Relaxed crystal structures

Mn2PtAl (I-4m2), relaxed in r2SCAN:
{"group": "I-4m2", "cell": {"a": 3.959, "c": 7.319}, "sites": [["Al", "2a", 0, 0, 0], ["Mn", "2b", 0, 0, 0.5], ["Mn", "2c", 0, 0.5, 0.25], ["Pt", "2d", 0, 0.5, 0.75]]}

Mn2PtAl (P4/mmm), relaxed in r2SCAN:
{"group": "P4/mmm", "cell": {"a": 3.815, "c": 3.959}, "sites": [["Pt", "1a", 0, 0, 0], ["Al", "1c", 0.5, 0.5, 0], ["Mn", "2e", 0, 0.5, 0.5]]}

Mn2PtAl (Cmcm), relaxed in r2SCAN:
{"group": "Cmcm", "cell": {"a": 5.405, "b": 9.542, "c": 4.459}, "sites": [["Al", "4c", 0, 0.3221, 0.25], ["Pt", "4c", 0, 0.824, 0.25], ["Mn", "8g", 0.2468, 0.0732, 0.25]]}

Mn2PtAl (Pm), relaxed in r2SCAN:
{"group": "Pm", "cell": {"a": 2.84, "b": 3.641, "c": 5.57, "beta": 91.56}, "sites": [["Mn", "1a", 0, 0, 0], ["Mn", "1b", 0.4644, 0.5, 0.2379], ["Pt", "1a", 0.9939, 0, 0.5046], ["Al", "1b", 0.5023, 0.5, 0.7391]]}

Mn2PtAl (Pmn21), relaxed in r2SCAN:
{"group": "Pmn2_1", "cell": {"a": 4.491, "b": 4.646, "c": 5.501}, "sites": [["Al", "2a", 0, 0.1791, 0.245], ["Mn", "2a", 0, 0.1773, 0.7461], ["Pt", "2a", 0, 0.683, -0.0041], ["Mn", "2a", 0, 0.6631, 0.4972]]}

Mn2PtAl (Pmmn), relaxed in r2SCAN:
{"group": "Pmmn", "origin": 2, "cell": {"a": 5.406, "b": 4.461, "c": 4.769}, "sites": [["Al", "2a", 0.25, 0.25, 0.3597], ["Pt", "2b", 0.25, 0.75, 0.6517], ["Mn", "4f", 0.0019, 0.25, 0.8533]]}

Mn2PtAl (P63/mmc), relaxed in r2SCAN:
{"group": "P6_3/mmc", "cell": {"a": 8.723, "c": 5.388}, "sites": [["Mn", "2a", 0, 0, 0], ["Mn", "6g", 0.5, 0, 0], ["Mn", "2c", "1/3", "2/3", 0.25], ["Mn", "2d", "1/3", "2/3", 0.75], ["Pt", "6h", 0.1637, 0.3274, 0.25], ["Al", "6h", 0.8334, 0.6668, 0.25]]}

Mn2PtAl (Cmcm), relaxed in r2SCAN:
{"group": "Cmcm", "cell": {"a": 5.401, "b": 9.551, "c": 8.905}, "sites": [["Al", "4a", 0, 0, 0], ["Al", "4c", 0, 0.3499, 0.25], ["Pt", "4b", 0, 0.5, 0], ["Pt", "4c", 0, 0.8473, 0.25], ["Mn", "8d", 0.25, 0.25, 0], ["Mn", "8g", 0.2543, 0.0983, 0.25]]}

Mn2PtAl (Pnma), relaxed in r2SCAN:
{"group": "Pnma", "cell": {"a": 9.343, "b": 4.469, "c": 5.492}, "sites": [["Pt", "4c", 0.1614, 0.25, -0.002], ["Al", "4c", 0.9107, 0.25, 0.2389], ["Mn", "4c", 0.1619, 0.25, 0.4977], ["Mn", "4c", 0.9115, 0.25, 0.7436]]}

Mn2PtAl (I4/mmm), relaxed in r2SCAN:
{"group": "I4/mmm", "cell": {"a": 3.812, "c": 7.912}, "sites": [["Mn", "4d", 0, 0.5, 0.25], ["Pt", "2a", 0, 0, 0], ["Al", "2b", 0, 0, 0.5]]}

Mn2PtAl (I4/mmm), relaxed in r2SCAN:
{"group": "I4/mmm", "cell": {"a": 3.807, "c": 15.853}, "sites": [["Mn", "4c", 0, 0.5, 0], ["Mn", "4d", 0, 0.5, 0.25], ["Pt", "4e", 0, 0, 0.1251], ["Al", "4e", 0, 0, 0.3751]]}
